Relaxed crystal structures

Sc2PbP (R-3m), relaxed in r2SCAN+rVV10:
{"group": "R-3m", "cell": {"a": 3.691, "c": 22.383}, "sites": [["Sc", "6c", 0, 0, 0.2312], ["Pb", "3a", 0, 0, 0], ["P", "3b", 0, 0, 0.5]]}

Sc2ON (R-3m), relaxed in r2SCAN+rVV10:
{"group": "R-3m", "cell": {"a": 3.149, "c": 15.503}, "sites": [["Sc", "6c", 0, 0, 0.2538], ["N", "3a", 0, 0, 0], ["O", "3b", 0, 0, 0.5]]}

Sc2Co3Al (R-3m), relaxed in r2SCAN+rVV10:
{"group": "R-3m", "cell": {"a": 4.926, "c": 12.434}, "sites": [["Sc", "6c", 0, 0, 0.3816], ["Co", "9d", 0.5, 0, 0.5], ["Al", "3a", 0, 0, 0]]}
